Relaxed surfaces of Ti3N2B2 (R-3m)

Miller indices refer to the conventional cell with roughly a = 3.0 Å, c = 48.9 Å. A slab's termination, or an adsorbate's site, needn't be the most stable one. Unless it was free, the lattice is the bulk crystal's, which may come from another functional.

A (0 1 -1 14) slab (20 B, 20 N and 30 Ti atoms), relaxed in r2SCAN:
70
Lattice="2.9999 0 0 0 20.3102 0 0 0 23.8653" pbc="T T F"
B 0 7.965 7.393
B 1.5 3.753 7.526
N 0 11.206 7.63
Ti 1.5 9.706 7.706
N 0 14.171 7.692
Ti 0 5.482 7.757
B 1.5 7.316 7.821
Ti 1.5 12.664 7.826
N 0 17.153 7.81
N 0 20.1 7.833
Ti 1.5 15.635 7.905
Ti 1.5 1.269 8.015
B 0 3.146 8.023
Ti 1.5 18.656 7.994
B 1.5 6.293 9.362
B 0 2.164 9.572
Ti 0 8.09 9.707
N 1.5 9.615 9.743
Ti 1.5 3.949 9.845
Ti 0 11.082 9.773
N 1.5 12.598 9.819
Ti 0 14.131 9.857
N 1.5 15.604 9.908
B 0 5.737 10.049
Ti 0 17.055 9.968
N 1.5 18.577 9.955
Ti 0 20.131 10.036
B 1.5 1.609 10.258
B 0 4.743 11.492
B 1.5 0.617 11.705
Ti 1.5 6.537 11.761
N 0 8.078 11.807
Ti 1.5 9.575 11.849
Ti 0 2.401 11.933
N 0 11.062 11.88
Ti 1.5 12.556 11.933
N 0 14.05 11.985
Ti 1.5 15.537 12.016
N 0 17.034 12.058
Ti 1.5 18.575 12.104
B 1.5 4.184 12.16
B 0 0.059 12.374
B 1.5 3.193 13.607
Ti 0 4.981 13.83
B 0 19.375 13.817
N 1.5 6.535 13.911
Ti 0 8.057 13.897
Ti 1.5 0.852 14.02
N 1.5 9.508 13.958
Ti 0 10.981 14.008
N 1.5 12.514 14.046
Ti 0 14.03 14.092
N 1.5 15.497 14.122
Ti 0 17.022 14.158
B 0 2.638 14.293
B 1.5 18.819 14.504
B 0 1.656 15.842
Ti 1.5 3.533 15.85
Ti 1.5 6.456 15.871
N 0 5.012 16.033
Ti 1.5 9.477 15.961
Ti 1.5 12.448 16.039
B 1.5 17.796 16.044
N 0 7.959 16.056
Ti 0 19.63 16.109
N 0 10.941 16.174
N 0 13.906 16.235
Ti 1.5 15.406 16.16
B 1.5 1.049 16.339
B 0 17.147 16.472

A (0 1 -1 11) slab (20 B, 20 N and 30 Ti atoms), relaxed in r2SCAN with the first 28 atoms held:
70
Lattice="2.9999 0 0 1.4999 18.8748 0 0 0 25.9802" pbc="T T F"
Ti 3 0.915 11.231
B 3 17.977 11.174
B 1.5 2.728 11.288
Ti 3 15.676 11.836
N 1.5 14.141 11.942
B 1.5 17.505 11.902
Ti 3 12.673 12.086
N 1.5 11.2 12.228
Ti 3 9.697 12.353
N 1.5 8.193 12.477
Ti 3 6.72 12.619
B 1.5 1.889 12.804
N 1.5 5.252 12.764
Ti 3 3.717 12.87
B 1.5 16.665 13.417
B 3 1.417 13.531
Ti 3 18.478 13.474
Ti 1.5 14.365 14.079
B 3 16.193 14.144
N 3 12.83 14.184
Ti 1.5 11.362 14.329
N 3 9.889 14.471
Ti 1.5 8.385 14.596
N 3 6.882 14.72
Ti 1.5 5.409 14.862
B 3 0.577 15.047
N 3 3.941 15.007
Ti 1.5 2.406 15.112
N 1.5 16.7 7.426
Ti 3 18.064 7.495
N 1.5 13.753 7.71
Ti 3 15.233 7.749
N 1.5 10.799 7.959
Ti 3 12.288 7.994
N 1.5 7.858 8.232
Ti 3 9.324 8.264
B 1.5 4.624 8.381
Ti 3 6.391 8.487
B 3 0.419 8.863
B 3 4.034 8.875
Ti 1.5 2.275 9.019
Ti 1.5 17 9.62
B 3 18.842 9.635
N 3 15.429 9.702
Ti 1.5 13.933 9.879
N 3 12.48 9.987
Ti 1.5 11.009 10.119
N 3 9.493 10.25
Ti 1.5 7.992 10.385
B 3 3.203 10.539
N 3 6.531 10.523
Ti 1.5 5.018 10.664
B 3 15.364 15.691
Ti 1.5 17.182 15.71
B 1.5 0.122 15.792
Ti 3 12.957 16.332
N 1.5 11.484 16.426
B 1.5 14.894 16.449
Ti 3 10.022 16.46
Ti 3 7.088 16.714
N 1.5 8.558 16.763
Ti 3 4.079 16.986
N 1.5 5.595 16.994
Ti 3 1.187 17.249
N 1.5 2.669 17.297
B 3 18.235 17.432
Ti 3 16.016 17.942
B 1.5 17.713 17.999
B 1.5 14.077 18.074
B 3 13.799 18.473
